Relaxed structures: Pmmn Ag3Sn(001) on Cmc21 WP2(021)

4 cells of Ag3Sn(001) on 5 of WP2(021), with [1-10] along [1-12]; the film is strained by +3.9% and −0.7% in the plane and −1.7% along its normal. The learned potential PET-MAD placed the film on the substrate, for up to three pairs of terminations. DFT then relaxed up to 6 Å on each side of the interface, with the rest of the substrate held and the rest of the film rigid, and the same atoms of each slab alone.

The interface (72 Ag, 80 P, 24 Sn and 40 W atoms), relaxed in r2SCAN+rVV10:
216
Lattice="-1.5858 7.468 0 -15.8578 0 0 0 0 43.2" pbc="T T F"
P -14.274 6.01 6.909
P -11.103 6.01 6.909
P -7.931 6.01 6.909
P -4.76 6.01 6.909
P -1.588 6.01 6.909
W -15.86 4.342 7.782
W -12.688 4.342 7.782
W -9.517 4.342 7.782
W -6.345 4.342 7.782
W -3.174 4.342 7.782
P -15.861 1.899 8.24
P -12.689 1.899 8.24
P -9.517 1.899 8.24
P -6.346 1.899 8.24
P -3.174 1.899 8.24
W -15.858 7.408 8.245
W -12.687 7.408 8.245
W -9.515 7.408 8.245
W -6.343 7.408 8.245
W -3.172 7.408 8.245
P -14.274 4.339 9.574
P -11.103 4.339 9.574
P -7.931 4.339 9.574
P -4.76 4.339 9.574
P -1.588 4.339 9.574
P -14.271 6.474 9.809
P -11.099 6.474 9.809
P -7.927 6.474 9.809
P -4.756 6.474 9.809
P -1.584 6.474 9.809
P -15.858 1.845 10.472
P -12.686 1.845 10.472
P -9.515 1.845 10.472
P -6.343 1.845 10.472
P -3.171 1.845 10.472
W -14.271 0.126 11.34
W -11.1 0.126 11.34
W -7.928 0.126 11.34
W -4.757 0.126 11.34
W -1.585 0.126 11.34
W -14.272 3.274 11.799
W -11.1 3.274 11.799
W -7.929 3.274 11.799
W -4.757 3.274 11.799
W -1.586 3.274 11.799
P -15.858 5.167 12.117
P -12.686 5.167 12.117
P -9.515 5.167 12.117
P -6.343 5.167 12.117
P -3.172 5.167 12.117
P -15.858 0.172 13.242
P -12.686 0.172 13.242
P -9.515 0.172 13.242
P -6.343 0.172 13.242
P -3.172 0.172 13.242
P -15.858 2.312 13.443
P -12.686 2.312 13.443
P -9.515 2.312 13.443
P -6.343 2.312 13.443
P -3.172 2.312 13.443
P -15.858 5.124 14.266
P -12.686 5.124 14.266
P -9.515 5.124 14.266
P -6.343 5.124 14.266
P -3.172 5.124 14.266
W -14.272 3.379 15.037
W -11.101 3.379 15.037
W -7.929 3.379 15.037
W -4.757 3.379 15.037
W -1.586 3.379 15.037
W -14.272 6.586 15.507
W -11.1 6.586 15.507
W -7.929 6.586 15.507
W -4.757 6.586 15.507
W -1.586 6.586 15.507
P -14.271 1.013 15.821
P -11.098 1.008 15.829
P -4.759 1.014 15.836
P -1.585 1.018 15.823
P -7.926 1.017 15.852
P -15.864 3.495 16.944
P -12.687 3.483 16.939
P -9.512 3.486 16.959
P -6.35 3.483 16.973
P -3.166 3.5 16.952
P -12.687 5.617 17.134
P -6.347 5.621 17.139
P -15.871 5.628 17.153
P -9.512 5.621 17.161
P -3.165 5.629 17.157
P -11.089 0.938 17.988
P -14.279 0.959 17.976
P -7.924 0.975 18.022
P -4.766 0.969 18.003
P -1.581 0.997 17.975
W -1.591 6.721 18.741
W -11.092 6.646 18.78
W -14.273 6.652 18.787
W -7.917 6.691 18.762
W -4.744 6.681 18.761
W -12.698 2.432 19.197
W -9.519 2.425 19.242
W -15.85 2.457 19.194
W -3.145 2.462 19.216
W -6.358 2.469 19.303
P -14.295 4.287 19.423
P -4.722 4.293 19.443
P -11.114 4.265 19.458
P -7.972 4.312 19.653
P -1.57 4.346 19.704
P -15.891 6.947 20.644
P -3.167 7.054 20.633
P -12.686 6.783 20.731
P -6.315 6.792 20.657
P -9.483 6.949 20.66
P -11.142 1.507 20.811
P -4.669 1.524 20.854
P -14.306 1.696 20.939
P -1.528 1.785 20.954
P -7.997 1.676 21.055
Sn -16.643 5.012 22.373
Ag -6.252 3.174 22.484
Sn -8.889 5.047 22.485
Ag -14.19 3.345 22.849
Ag -3.142 6.753 23.045
Ag -11.114 6.939 23.032
Ag -6.09 5.914 23.109
Sn -11.778 1.539 23.245
Sn -3.947 1.278 23.285
Ag -13.825 6.093 23.399
Ag -8.894 2.269 23.545
Ag -1.192 2.299 23.5
Ag -14.592 0.452 23.622
Ag -3.623 4.103 23.621
Ag -6.668 0.321 23.713
Ag -11.374 4.233 23.668
Ag -7.449 4.319 25.096
Ag -15.42 4.325 25.164
Ag -5.277 2.451 25.344
Ag -1.777 6.066 25.323
Ag -10.493 0.491 25.438
Ag -13.079 2.504 25.44
Ag -9.747 6.05 25.367
Ag -2.505 0.471 25.465
Sn -15.733 1.522 26.064
Ag -10.125 3.307 26.132
Ag -2.265 3.332 26.113
Sn -12.571 5.219 26.138
Sn -4.663 5.2 26.056
Ag -6.933 7.028 26.097
Ag -14.907 7.059 26.081
Sn -7.823 1.49 26.162
Sn -11.747 1.474 27.898
Sn -3.818 1.474 27.898
Ag -14.125 3.342 27.905
Ag -6.196 3.342 27.905
Sn -16.504 5.208 27.898
Sn -8.575 5.208 27.898
Ag -10.954 7.076 27.905
Ag -3.025 7.076 27.905
Ag -14.516 0.543 28.745
Ag -6.588 0.543 28.745
Ag -8.978 2.408 28.744
Ag -1.049 2.408 28.744
Ag -11.345 4.277 28.745
Ag -3.416 4.277 28.745
Ag -13.736 6.142 28.744
Ag -5.807 6.142 28.744
Ag -10.551 0.542 30.407
Ag -2.622 0.542 30.407
Ag -12.941 2.407 30.407
Ag -5.013 2.407 30.407
Ag -15.308 4.276 30.407
Ag -7.379 4.276 30.407
Ag -9.77 6.141 30.407
Ag -1.841 6.141 30.407
Ag -10.161 3.34 31.245
Ag -2.232 3.34 31.245
Ag -14.919 7.074 31.245
Ag -6.99 7.074 31.245
Sn -15.711 1.474 31.253
Sn -7.782 1.474 31.253
Sn -12.54 5.208 31.253
Sn -4.611 5.208 31.253
Sn -11.749 1.471 32.978
Sn -3.821 1.471 32.978
Ag -14.127 3.337 33.003
Ag -6.198 3.337 33.003
Sn -16.507 5.205 32.978
Sn -8.578 5.205 32.978
Ag -10.955 7.071 33.003
Ag -3.026 7.071 33.003
Ag -14.548 0.565 33.793
Ag -6.62 0.565 33.793
Ag -8.954 2.379 33.791
Ag -1.025 2.379 33.791
Ag -11.377 4.299 33.793
Ag -3.448 4.299 33.793
Ag -13.711 6.113 33.791
Ag -5.782 6.113 33.791
Ag -10.535 0.509 35.53
Ag -2.606 0.509 35.53
Ag -12.959 2.437 35.53
Ag -5.03 2.437 35.53
Ag -15.292 4.243 35.53
Ag -7.363 4.243 35.53
Ag -9.788 6.171 35.53
Ag -1.859 6.171 35.53
Ag -10.162 3.338 36.154
Ag -2.233 3.338 36.154
Ag -14.92 7.072 36.154
Ag -6.991 7.072 36.154
Sn -15.713 1.476 36.388
Sn -7.784 1.476 36.388
Sn -12.541 5.21 36.388
Sn -4.613 5.21 36.388

The strained slab of Pmmn Ag3Sn(001) alone (72 Ag and 24 Sn atoms), relaxed in r2SCAN+rVV10:
96
Lattice="-1.5858 7.468 0 -15.8578 0 0 0 0 26.88" pbc="T T F"
Sn -11.762 1.4 6.657
Sn -3.833 1.399 6.657
Sn -16.52 5.134 6.658
Sn -8.59 5.134 6.658
Ag -14.14 3.267 6.858
Ag -6.212 3.267 6.858
Ag -10.969 7 6.859
Ag -3.041 7 6.857
Ag -14.514 0.434 7.465
Ag -6.584 0.434 7.466
Ag -9.013 2.366 7.466
Ag -1.081 2.365 7.465
Ag -11.343 4.168 7.467
Ag -3.411 4.166 7.466
Ag -13.77 6.101 7.465
Ag -5.841 6.1 7.465
Ag -10.607 0.49 9.21
Ag -2.676 0.489 9.21
Ag -12.923 2.307 9.212
Ag -4.992 2.307 9.211
Ag -15.364 4.223 9.21
Ag -7.434 4.222 9.211
Ag -9.749 6.041 9.212
Ag -1.823 6.041 9.212
Sn -12.557 5.133 9.95
Sn -4.628 5.132 9.95
Sn -15.728 1.398 9.95
Sn -7.799 1.398 9.95
Ag -10.179 3.265 10.002
Ag -2.249 3.264 10.002
Ag -14.937 6.998 10.001
Ag -7.006 6.999 10.001
Sn -11.763 1.397 11.761
Sn -3.834 1.397 11.761
Ag -14.142 3.265 11.768
Ag -6.213 3.265 11.768
Sn -16.521 5.131 11.761
Sn -8.592 5.131 11.761
Ag -10.97 6.999 11.768
Ag -3.041 6.999 11.768
Ag -14.533 0.466 12.608
Ag -6.604 0.466 12.608
Ag -8.995 2.331 12.607
Ag -1.066 2.331 12.607
Ag -11.361 4.2 12.608
Ag -3.432 4.2 12.608
Ag -13.752 6.065 12.607
Ag -5.823 6.065 12.607
Ag -10.567 0.465 14.27
Ag -2.638 0.465 14.27
Ag -12.958 2.33 14.271
Ag -5.029 2.33 14.271
Ag -15.325 4.199 14.27
Ag -7.396 4.199 14.27
Ag -9.786 6.064 14.271
Ag -1.857 6.064 14.271
Sn -15.728 1.397 15.116
Sn -7.799 1.397 15.116
Ag -10.178 3.264 15.108
Ag -2.249 3.264 15.108
Sn -12.556 5.131 15.116
Sn -4.627 5.131 15.116
Ag -14.935 6.998 15.108
Ag -7.006 6.998 15.108
Sn -11.766 1.394 16.841
Sn -3.837 1.394 16.841
Sn -16.523 5.128 16.841
Sn -8.594 5.128 16.841
Ag -14.143 3.26 16.866
Ag -6.214 3.26 16.866
Ag -10.972 6.994 16.866
Ag -3.043 6.994 16.866
Ag -14.565 0.488 17.656
Ag -6.636 0.488 17.656
Ag -8.97 2.302 17.654
Ag -1.041 2.302 17.654
Ag -11.393 4.222 17.656
Ag -3.465 4.222 17.656
Ag -13.727 6.036 17.654
Ag -5.799 6.036 17.654
Ag -10.551 0.432 19.393
Ag -2.622 0.432 19.393
Ag -12.976 2.36 19.393
Ag -5.047 2.36 19.393
Ag -15.308 4.166 19.393
Ag -7.38 4.166 19.393
Ag -9.804 6.094 19.393
Ag -1.875 6.094 19.393
Ag -10.179 3.261 20.017
Ag -2.25 3.261 20.017
Ag -14.936 6.995 20.017
Ag -7.007 6.995 20.017
Sn -15.73 1.4 20.251
Sn -7.801 1.4 20.251
Sn -12.558 5.134 20.251
Sn -4.629 5.134 20.251
